Relaxed surfaces of Ge15Ag3O26 (Pm)

Miller indices refer to the conventional cell with roughly a = 4.4 Å, b = 2.9 Å, c = 36.2 Å, beta = 86.9°. A slab's termination, or an adsorbate's site, needn't be the most stable one. Unless it was free, the lattice is the bulk crystal's, which may come from another functional.

A (001) slab (3 Ag, 15 Ge and 26 O atoms), relaxed in r2SCAN with the first 34 atoms held:
44
Lattice="2.8809 0 0 0 4.4236 0 0 0 49.2653" pbc="T T F"
Ge 0 4.28 11.633
O 1.44 3.416 12.475
O 0 1.21 12.97
Ge 1.44 2.064 13.833
O 0 2.923 14.681
O 1.44 0.708 15.171
Ge 0 4.278 16.032
O 1.44 3.421 16.884
O 0 1.211 17.372
Ge 1.44 2.065 18.23
O 0 2.92 19.087
O 1.44 0.709 19.573
Ge 0 4.277 20.429
O 1.44 3.423 21.289
O 0 1.21 21.775
Ge 1.44 2.066 22.627
O 0 2.919 23.491
O 1.44 0.711 23.978
Ge 0 4.276 24.826
O 1.44 3.424 25.693
O 0 1.207 26.182
Ge 1.44 2.068 27.025
O 0 2.92 27.895
O 1.44 0.715 28.388
Ge 0 4.274 29.225
O 1.44 3.422 30.097
O 0 1.2 30.599
Ge 1.44 2.07 31.426
O 0 2.929 32.297
O 1.44 0.735 32.82
Ge 0 4.268 33.629
O 1.44 3.393 34.496
O 0 1.119 35.092
Ge 1.44 2.061 35.864
Ge 0 4.272 7.184
O 1.44 3.321 7.992
O 0 1.171 8.6
Ge 1.44 2.06 9.431
O 0 2.942 10.266
O 1.44 0.721 10.788
Ag 1.44 2.457 38.443
Ge 0 0.224 39.378
Ag 0 2.42 41.063
Ag 1.44 0.206 41.926
